Relaxed structures from a DFT study of an adlayer of C6H6 on Ru/Si-terminated CsCl-type RuSi(110)

They can include metastable forms and reference structures, such as a clean host or a free molecule. Learned potentials proposed many of the starting structures, and made any amorphous part.

A slab (C18H18Ru32Si32), relaxed in rev-vdW-DF2 with the first 32 atoms held:
100
Lattice="10.1525 0 0 -3.3842 9.5719 0 0 0 25" pbc="T T F"
Ru 0.846 1.196 6
Si 3.384 1.196 6
Ru 5.922 1.196 6
Si 8.46 1.196 6
Si 0 3.59 6
Ru 2.538 3.59 6
Si 5.076 3.59 6
Ru 7.614 3.59 6
Ru -0.846 5.982 6
Si 1.692 5.982 6
Ru 4.23 5.982 6
Si 6.768 5.982 6
Si -1.692 8.375 6
Ru 0.846 8.375 6
Si 3.384 8.375 6
Ru 5.922 8.375 6
Si 0 0 8.072
Ru 2.538 0 8.072
Si 5.076 0 8.072
Ru 7.614 0 8.072
Ru -0.846 2.393 8.072
Si 1.692 2.393 8.072
Ru 4.23 2.393 8.072
Si 6.768 2.393 8.072
Si -1.692 4.786 8.072
Ru 0.846 4.786 8.072
Si 3.384 4.786 8.072
Ru 5.922 4.786 8.072
Ru -2.538 7.179 8.072
Si 0 7.179 8.072
Ru 2.538 7.179 8.072
Si 5.076 7.179 8.072
Ru 5.953 1.139 10.127
Ru 0.787 1.229 10.103
Si 3.374 1.213 10.145
Ru 2.505 3.583 10.063
Ru 7.603 3.572 10.102
Ru -0.85 5.952 10.086
Ru 4.224 5.963 10.065
Ru 0.852 8.33 10.142
Ru 5.906 8.412 10.083
Si 8.444 1.197 10.229
Si -0.003 3.582 10.204
Si 5.052 3.589 10.159
Si 1.707 5.973 10.204
Si 6.772 6.053 10.181
Si -1.682 8.382 10.18
Si 3.432 8.349 10.279
Ru 2.533 0.105 12.098
Ru 4.211 2.397 12.083
Ru 5.953 4.805 12.145
Ru -2.502 7.197 12.139
Si -3.343 9.527 12.128
Si 5.066 0.018 12.209
Si 6.716 2.426 12.164
Ru 9.25 2.398 12.232
Si -1.655 4.8 12.154
Ru 0.91 4.759 12.176
Si 3.472 4.794 12.199
Ru 2.622 7.102 12.205
Ru 7.632 0.037 12.325
Si 1.693 2.447 12.283
Si -0.035 7.416 12.457
Si 5.055 7.023 12.99
H 5.875 4.722 13.759
H 2.045 6.955 13.969
C 0.844 6.92 14.106
C 0.514 5.446 14.225
H -0.588 5.379 14.357
C 8.574 0.52 14.511
C 9.124 1.853 14.592
H 7.568 7.297 14.577
C 7.192 0.315 14.746
H 0.053 1.955 14.71
H 5.877 9.258 14.65
C 5.437 6.957 14.873
H 3.441 8.875 14.924
C 8.285 2.908 14.984
C 6.382 1.417 15.136
H 8.711 3.891 15.181
C 6.921 2.684 15.265
C 6.772 7.069 15.307
H 5.329 1.245 15.371
C 1.131 4.839 15.434
C 0.701 7.68 15.382
H 0.458 8.747 15.358
H 1.359 3.769 15.468
H 3.424 6.541 15.544
H 6.298 3.517 15.593
C 4.468 6.657 15.838
C 1.295 5.608 16.542
C 0.922 7.012 16.543
C 7.13 6.879 16.64
H -1.975 6.967 16.935
C 4.816 6.454 17.176
H 1.678 5.166 17.466
H 0.842 7.534 17.5
C 6.146 6.565 17.582
H 4.04 6.206 17.904
H 6.419 6.404 18.627

A slab (C24H24Ru32Si32), relaxed in rev-vdW-DF2 with the first 32 atoms held:
112
Lattice="10.1525 0 0 -3.3842 9.5719 0 0 0 25" pbc="T T F"
Ru 0.846 1.196 6
Si 3.384 1.196 6
Ru 5.922 1.196 6
Si 8.46 1.196 6
Si 0 3.59 6
Ru 2.538 3.59 6
Si 5.076 3.59 6
Ru 7.614 3.59 6
Ru -0.846 5.982 6
Si 1.692 5.982 6
Ru 4.23 5.982 6
Si 6.768 5.982 6
Si -1.692 8.375 6
Ru 0.846 8.375 6
Si 3.384 8.375 6
Ru 5.922 8.375 6
Si 0 0 8.072
Ru 2.538 0 8.072
Si 5.076 0 8.072
Ru 7.614 0 8.072
Ru -0.846 2.393 8.072
Si 1.692 2.393 8.072
Ru 4.23 2.393 8.072
Si 6.768 2.393 8.072
Si -1.692 4.786 8.072
Ru 0.846 4.786 8.072
Si 3.384 4.786 8.072
Ru 5.922 4.786 8.072
Ru -2.538 7.179 8.072
Si 0 7.179 8.072
Ru 2.538 7.179 8.072
Si 5.076 7.179 8.072
Ru 0.873 8.392 10.048
Ru 0.869 1.181 10.127
Ru 5.91 1.235 10.135
Ru 7.643 3.59 10.083
Ru -0.845 5.986 10.071
Ru 4.21 5.99 10.091
Si 6.753 5.965 10.141
Ru 5.888 8.4 10.078
Si 3.36 1.172 10.21
Si 8.463 1.234 10.188
Si -0.002 3.607 10.181
Ru 2.521 3.577 10.164
Si 5.076 3.58 10.202
Si 1.679 6.028 10.19
Si -1.687 8.342 10.19
Si 3.401 8.378 10.178
Ru 7.667 0.061 12.145
Si 3.438 4.794 12.149
Ru 5.928 4.761 12.125
Ru 7.504 7.125 12.109
Si 1.727 9.475 12.095
Si 6.782 9.526 12.117
Ru 4.188 2.302 12.247
Ru -0.792 2.388 12.18
Si 8.453 4.78 12.183
Ru 0.86 4.905 12.162
Ru 2.573 7.168 12.19
Ru -0.729 9.369 12.191
Si 5.026 7.175 12.348
Si 1.578 2.615 12.449
Si 6.627 2.403 12.576
Si -0.297 7.054 12.761
H 5.038 1.769 13.538
H 1.701 0.054 13.916
H 7.9 0.488 13.865
H 1.109 5.213 13.902
C 2.551 2.1 14.028
C 7.444 1.613 14.151
C 8.73 2.388 14.335
C 0.673 6.355 14.267
C 1.945 7.174 14.332
C 2.455 0.726 14.414
H 1.732 8.254 14.441
H 8.559 3.473 14.469
H 3.17 4.059 14.76
C 3.107 2.991 14.983
H 5.93 5.338 15.035
H 5.706 0.953 15.405
C 6.78 1.153 15.398
C -0.602 1.883 15.437
C 2.862 6.761 15.399
H 3.889 7.137 15.394
H 0.428 2.234 15.543
H 6.383 7.744 15.5
H -0.923 5.605 15.649
C 0.133 5.88 15.564
C 2.921 0.27 15.652
H -0.564 8.785 15.911
C 6.429 5.63 15.965
C 3.533 2.54 16.231
C 6.685 6.979 16.223
C 8.993 1.124 16.428
C 7.57 0.874 16.468
C 2.404 6.046 16.467
C 3.453 1.182 16.564
C 1.002 5.717 16.598
H 6.66 3.596 16.656
H 3.94 3.258 16.946
C 6.84 4.652 16.873
H 9.605 0.805 17.275
H 3.086 5.797 17.284
H 7.13 0.474 17.386
C 7.345 7.349 17.397
H 3.795 0.836 17.542
H 0.633 5.344 17.557
H -2.603 8.403 17.598
C 7.506 5.023 18.044
C 7.756 6.372 18.308
H 7.837 4.256 18.748
H -1.873 6.663 19.221

A slab (C24H24Ru32Si32), relaxed in rev-vdW-DF2 with the first 32 atoms held:
112
Lattice="10.1525 0 0 -3.3842 9.5719 0 0 0 25" pbc="T T F"
Ru 0.846 1.196 6
Si 3.384 1.196 6
Ru 5.922 1.196 6
Si 8.46 1.196 6
Si 0 3.59 6
Ru 2.538 3.59 6
Si 5.076 3.59 6
Ru 7.614 3.59 6
Ru -0.846 5.982 6
Si 1.692 5.982 6
Ru 4.23 5.982 6
Si 6.768 5.982 6
Si -1.692 8.375 6
Ru 0.846 8.375 6
Si 3.384 8.375 6
Ru 5.922 8.375 6
Si 0 0 8.072
Ru 2.538 0 8.072
Si 5.076 0 8.072
Ru 7.614 0 8.072
Ru -0.846 2.393 8.072
Si 1.692 2.393 8.072
Ru 4.23 2.393 8.072
Si 6.768 2.393 8.072
Si -1.692 4.786 8.072
Ru 0.846 4.786 8.072
Si 3.384 4.786 8.072
Ru 5.922 4.786 8.072
Ru -2.538 7.179 8.072
Si 0 7.179 8.072
Ru 2.538 7.179 8.072
Si 5.076 7.179 8.072
Ru 2.515 3.621 10.044
Ru 0.831 8.424 10.05
Ru 0.83 1.172 10.092
Ru 5.941 1.188 10.117
Ru 7.631 3.561 10.13
Ru -0.842 5.933 10.054
Ru 4.226 6.005 10.113
Si 3.357 1.234 10.196
Si 8.456 1.191 10.244
Si 0.021 3.545 10.226
Si 5.054 3.602 10.168
Si 1.662 6.015 10.171
Si 6.788 5.993 10.186
Si -1.62 8.357 10.204
Si 3.372 8.379 10.185
Ru 5.901 8.358 10.164
Ru 4.186 2.43 12.109
Si 3.393 4.754 12.108
Ru 5.975 4.8 12.128
Ru 2.473 7.189 12.117
Si -3.29 9.554 12.083
Si 6.695 2.45 12.174
Si -1.593 4.8 12.174
Ru 0.914 4.809 12.208
Ru -2.431 7.101 12.186
Si 1.663 9.535 12.151
Ru 2.598 0.046 12.256
Ru 7.57 0.03 12.281
Ru 9.291 2.346 12.301
Si 4.935 7.24 12.412
Si 1.632 2.419 12.842
Si -0.076 7.156 12.915
H 5.665 5.365 13.959
C 5.618 6.547 14.098
C 7.066 6.958 14.235
C 1.087 5.193 14.343
C 8.334 0.24 14.411
C 2.458 0.448 14.407
H 1.724 7.211 14.433
C 9.135 1.452 14.451
H 7.143 8.018 14.55
C 6.932 0.333 14.593
C 2.188 1.945 14.62
H 3.212 2.404 14.577
C 0.737 6.666 14.609
C 8.501 2.694 14.678
H 5.446 8.888 14.704
H -1.844 9.459 14.686
H 0.017 1.333 14.763
H 3.13 4.308 14.841
H 0.256 4.594 14.76
H 2.998 8.996 14.842
C 6.344 1.596 14.927
C 7.103 2.738 14.962
H -1.05 3.557 14.956
H 5.289 1.634 15.193
H 6.652 3.686 15.246
C 2.283 4.895 15.203
H 0.929 8.987 15.187
H -1.423 5.849 15.274
C 7.683 6.141 15.317
C 3.497 0.091 15.425
C 4.904 6.652 15.409
H 3.858 6.947 15.444
C 1.676 2.176 16.015
C 0.415 6.828 16.069
H 0.904 2.912 16.241
C 6.96 5.87 16.434
H -0.361 7.508 16.41
C 2.258 5.315 16.493
C 5.592 6.327 16.534
C 3.365 0.576 16.687
C 2.274 1.472 17.009
C 1.164 6.129 16.963
H 3.068 5.049 17.176
H 7.417 5.339 17.274
H 4.071 0.281 17.469
H 5.113 6.395 17.514
H 0.981 6.233 18.036
H 1.98 1.618 18.051

A slab (C24H24Ru32Si32), relaxed in rev-vdW-DF2 with the first 32 atoms held:
112
Lattice="10.1525 0 0 -3.3842 9.5719 0 0 0 25" pbc="T T F"
Ru 0.846 1.196 6
Si 3.384 1.196 6
Ru 5.922 1.196 6
Si 8.46 1.196 6
Si 0 3.59 6
Ru 2.538 3.59 6
Si 5.076 3.59 6
Ru 7.614 3.59 6
Ru -0.846 5.982 6
Si 1.692 5.982 6
Ru 4.23 5.982 6
Si 6.768 5.982 6
Si -1.692 8.375 6
Ru 0.846 8.375 6
Si 3.384 8.375 6
Ru 5.922 8.375 6
Si 0 0 8.072
Ru 2.538 0 8.072
Si 5.076 0 8.072
Ru 7.614 0 8.072
Ru -0.846 2.393 8.072
Si 1.692 2.393 8.072
Ru 4.23 2.393 8.072
Si 6.768 2.393 8.072
Si -1.692 4.786 8.072
Ru 0.846 4.786 8.072
Si 3.384 4.786 8.072
Ru 5.922 4.786 8.072
Ru -2.538 7.179 8.072
Si 0 7.179 8.072
Ru 2.538 7.179 8.072
Si 5.076 7.179 8.072
Ru 0.855 1.187 10.05
Ru 5.889 1.174 10.048
Ru -0.88 5.96 10.048
Ru 4.24 5.973 10.05
Ru 2.553 3.634 10.05
Ru 7.631 3.588 10.054
Ru 0.863 8.374 10.054
Ru 5.937 8.42 10.05
Si 3.34 1.197 10.205
Si 8.453 1.246 10.205
Si 0.024 3.553 10.205
Si 5.124 3.588 10.204
Si 1.685 6.032 10.206
Si 6.724 5.983 10.205
Si 3.408 8.339 10.205
Si -1.644 8.374 10.204
Si 5.093 0.048 12.173
Ru 7.582 0.048 12.174
Ru -0.78 2.38 12.152
Ru 4.188 2.416 12.175
Ru 5.956 4.747 12.151
Si -1.675 4.834 12.173
Ru 0.814 4.834 12.174
Si 3.35 4.759 12.18
Ru 2.604 7.166 12.152
Ru 7.572 7.202 12.175
Ru -0.812 9.533 12.151
Si 6.734 9.545 12.18
Si 6.646 2.328 12.923
Si 1.729 2.548 12.931
Si -0.123 7.114 12.924
Si 5.113 7.335 12.931
H 7.559 0.045 13.793
H 4.206 2.422 13.794
H 0.792 4.83 13.793
H 7.591 7.208 13.794
H 8.887 3.371 14.624
H 2.119 8.156 14.623
H 1.484 0.122 14.689
H 4.874 4.909 14.688
C 1.716 2.282 14.825
C 6.918 2.46 14.812
C 5.101 7.069 14.825
C 0.15 7.246 14.812
C 8.143 2.941 15.308
H 1.996 4.375 15.347
C 1.375 7.726 15.307
H 5.376 9.162 15.349
C 1.66 0.981 15.351
H 5.036 1.536 15.389
C 5.048 5.767 15.351
H -1.733 6.323 15.39
C 6.001 1.923 15.732
C 1.944 3.345 15.716
C -0.767 6.709 15.732
C 5.327 8.132 15.717
C 1.838 0.741 16.715
C 8.454 2.877 16.667
C 5.227 5.527 16.714
C 1.686 7.662 16.667
H -0.734 3.251 17.017
H 2.651 8.036 17.016
C 6.309 1.851 17.091
C 2.128 3.111 17.079
H 5.19 4.502 17.089
C -0.459 6.637 17.091
C 5.512 7.897 17.08
H -1.586 9.288 17.091
C 2.075 1.808 17.583
C 7.535 2.328 17.563
C 5.462 6.594 17.582
C 0.767 7.114 17.562
H 2.315 3.956 17.747
H 5.697 8.742 17.748
H 5.581 1.417 17.782
H -1.187 6.203 17.782
H 7.772 2.274 18.628
H 5.605 6.411 18.65
H 1.005 7.06 18.627
H 2.216 1.625 18.65
